Relaxed point defects in HfTi3N2 (Amm2)

Each is one defect in a periodic cell, named by the atoms that it adds and removes. Nearby atoms may have rearranged, and its site needn't be the most stable one. Unless it was free, the lattice is the bulk crystal's, which may come from another functional.

One interstitial Be atom (BeHf12N24Ti36), relaxed in r2SCAN with the lattice free:
73
Lattice="0 -6.9119 -7.1873 -9.2556 7.015 -0.0978 -18.5111 14.2362 -14.7656" pbc="T T T"
Ti -20.055 9.406 -20.542
N -21.593 10.829 -20.536
N -26.242 14.314 -20.458
Ti -23.136 12.233 -20.428
Ti -24.69 14.369 -19.053
Ti -18.512 7.368 -18.953
Hf -21.59 10.711 -18.334
Hf -18.52 10.711 -18.334
Ti -23.145 12.889 -16.982
N -21.607 14.32 -17.008
N -18.515 7.27 -16.864
N -15.425 7.263 -16.867
N -26.219 17.802 -16.865
Ti -16.965 8.669 -16.761
Ti -23.148 15.699 -16.85
N -13.89 3.772 -16.67
Ti -20.055 8.702 -16.73
N -20.055 10.895 -16.668
Ti -24.692 17.833 -15.445
Ti -18.426 10.693 -15.296
Be -20.055 12.201 -15.343
Ti -12.428 3.678 -15.198
Hf -21.578 14.168 -14.791
Hf -18.531 14.168 -14.791
Hf -15.407 7.162 -14.663
N -15.412 10.728 -13.255
Ti -23.132 16.319 -13.342
Ti -16.941 9.302 -13.234
N -18.496 10.694 -13.204
Ti -10.799 2.283 -13.128
N -12.357 3.679 -13.106
N -16.952 7.214 -13.093
N -13.867 7.196 -13.075
Ti -20.055 12.081 -13.058
Ti -16.962 12.114 -13.128
N -20.055 14.214 -13.146
Ti -13.891 5.099 -13.03
Ti -15.419 7.251 -11.67
Ti -12.342 7.265 -11.668
Ti -9.235 0.298 -11.608
Hf -15.42 10.627 -11.057
Hf -12.35 3.601 -10.933
Hf -9.248 3.601 -10.933
Ti -16.965 12.767 -9.657
Ti -13.889 5.752 -9.559
Ti -10.799 5.769 -9.566
N -12.338 7.167 -9.579
N -6.173 0.145 -9.484
N -9.247 0.187 -9.528
Ti -13.888 8.566 -9.476
N -16.962 10.672 -9.453
Ti -10.799 1.595 -9.375
Ti -7.706 1.566 -9.369
N -10.799 3.681 -9.359
N -4.636 -3.358 -9.257
Ti -15.417 10.715 -8.062
Ti -9.258 3.703 -7.956
Ti -3.085 -3.312 -7.859
Hf -12.347 7.078 -7.384
Hf -9.251 7.078 -7.384
Hf -6.191 0.044 -7.28
Ti -7.722 2.186 -5.862
N -9.261 3.608 -5.868
N -6.186 3.61 -5.872
Ti -13.912 9.199 -5.949
Ti -10.799 5.013 -5.756
Ti -7.717 5.012 -5.76
N -10.799 7.116 -5.808
N -4.646 0.096 -5.71
Ti -3.108 0.194 -4.323
Hf -6.178 3.509 -3.674
Ti -1.543 -1.213 -2.512
Ti -7.708 5.667 -2.314
